Relaxed structures: Fr2AgBiBr2Cl4

In Fr2AgBiBr2Cl4, every Bi atom was replaced by Sc, Y or Sb. Each began in the structure of Fr2AgBiBr2Cl4, and the atoms and the lattice relaxed within its symmetry.

Fr2AgBiBr2Cl4 (I4/mmm), relaxed in optB86b-vdW (VASP):
{"group": "I4/mmm", "cell": {"a": 7.654, "c": 11.233}, "sites": [["Ag", "2a", 0, 0, 0], ["Bi", "2b", 0, 0, 0.5], ["Br", "4e", 0, 0, 0.2458], ["Cl", "8h", 0.2491, 0.2491, 0], ["Fr", "4d", 0, 0.5, 0.25]]}

Fr2AgBiBr2Cl4 (I4/mmm), relaxed in r2SCAN+D4 (our DFT code):
{"group": "I4/mmm", "cell": {"a": 7.672, "c": 11.268}, "sites": [["Ag", "2a", 0, 0, 0], ["Bi", "2b", 0, 0, 0.5], ["Br", "4e", 0, 0, 0.2466], ["Cl", "8h", 0.2499, 0.2499, 0.5], ["Fr", "4d", 0, 0.5, 0.25]]}

Fr2AgBiBr2Cl4 (I4/mmm), relaxed in TM (VASP):
{"group": "I4/mmm", "cell": {"a": 7.638, "c": 11.179}, "sites": [["Ag", "2a", 0, 0, 0], ["Bi", "2b", 0, 0, 0.5], ["Br", "4e", 0, 0, 0.2458], ["Cl", "8h", 0.2493, 0.2493, 0], ["Fr", "4d", 0, 0.5, 0.25]]}

Fr2AgScBr2Cl4 (I4/mmm), relaxed in PBEsol (our DFT code):
{"group": "I4/mmm", "cell": {"a": 7.41, "c": 10.743}, "sites": [["Ag", "2a", 0, 0, 0], ["Br", "4e", 0, 0, 0.2526], ["Cl", "8h", 0.236, 0.236, 0.5], ["Fr", "4d", 0, 0.5, 0.25], ["Sc", "2b", 0, 0, 0.5]]}

Fr2AgScBr2Cl4 (I4/mmm), relaxed in optB86b-vdW (VASP):
{"group": "I4/mmm", "cell": {"a": 7.453, "c": 10.831}, "sites": [["Ag", "2a", 0, 0, 0], ["Br", "4e", 0, 0, 0.2538], ["Cl", "8h", 0.236, 0.236, 0.5], ["Fr", "4d", 0, 0.5, 0.25], ["Sc", "2b", 0, 0, 0.5]]}

Fr2AgScBr2Cl4 (I4/mmm), relaxed in TM (VASP):
{"group": "I4/mmm", "cell": {"a": 7.444, "c": 10.808}, "sites": [["Ag", "2a", 0, 0, 0], ["Br", "4e", 0, 0, 0.2536], ["Cl", "8h", 0.2368, 0.2368, 0.5], ["Fr", "4d", 0, 0.5, 0.25], ["Sc", "2b", 0, 0, 0.5]]}

Fr2AgYBr2Cl4 (I4/mmm), relaxed in PBEsol (our DFT code):
{"group": "I4/mmm", "cell": {"a": 7.54, "c": 11.07}, "sites": [["Ag", "2a", 0, 0, 0], ["Br", "4e", 0, 0, 0.2491], ["Cl", "8h", 0.2445, 0.2445, 0.5], ["Fr", "4d", 0, 0.5, 0.25], ["Y", "2b", 0, 0, 0.5]]}

Fr2AgYBr2Cl4 (I4/mmm), relaxed in optB86b-vdW (VASP):
{"group": "I4/mmm", "cell": {"a": 7.588, "c": 11.13}, "sites": [["Ag", "2a", 0, 0, 0], ["Br", "4e", 0, 0, 0.2497], ["Cl", "8h", 0.244, 0.244, 0.5], ["Fr", "4d", 0, 0.5, 0.25], ["Y", "2b", 0, 0, 0.5]]}

Fr2AgYBr2Cl4 (I4/mmm), relaxed in TM (VASP):
{"group": "I4/mmm", "cell": {"a": 7.579, "c": 11.097}, "sites": [["Ag", "2a", 0, 0, 0], ["Br", "4e", 0, 0, 0.2495], ["Cl", "8h", 0.2444, 0.2444, 0.5], ["Fr", "4d", 0, 0.5, 0.25], ["Y", "2b", 0, 0, 0.5]]}

Fr2AgSbBr2Cl4 (I4/mmm), relaxed in PBEsol (our DFT code):
{"group": "I4/mmm", "cell": {"a": 7.538, "c": 11.048}, "sites": [["Ag", "2a", 0, 0, 0], ["Br", "4e", 0, 0, 0.2471], ["Cl", "8h", 0.2483, 0.2483, 0.5], ["Fr", "4d", 0, 0.5, 0.25], ["Sb", "2b", 0, 0, 0.5]]}

Fr2AgSbBr2Cl4 (I4/mmm), relaxed in optB86b-vdW (VASP):
{"group": "I4/mmm", "cell": {"a": 7.591, "c": 11.117}, "sites": [["Ag", "2a", 0, 0, 0], ["Br", "4e", 0, 0, 0.2474], ["Cl", "8h", 0.2477, 0.2477, 0.5], ["Fr", "4d", 0, 0.5, 0.25], ["Sb", "2b", 0, 0, 0.5]]}

Fr2AgSbBr2Cl4 (I4/mmm), relaxed in r2SCAN+D4 (our DFT code):
{"group": "I4/mmm", "cell": {"a": 7.613, "c": 11.143}, "sites": [["Ag", "2a", 0, 0, 0], ["Br", "4e", 0, 0, 0.2483], ["Cl", "8h", 0.2465, 0.2465, 0.5], ["Fr", "4d", 0, 0.5, 0.25], ["Sb", "2b", 0, 0, 0.5]]}

Fr2AgSbBr2Cl4 (I4/mmm), relaxed in TM (VASP):
{"group": "I4/mmm", "cell": {"a": 7.567, "c": 11.052}, "sites": [["Ag", "2a", 0, 0, 0], ["Br", "4e", 0, 0, 0.2479], ["Cl", "8h", 0.247, 0.247, 0.5], ["Fr", "4d", 0, 0.5, 0.25], ["Sb", "2b", 0, 0, 0.5]]}
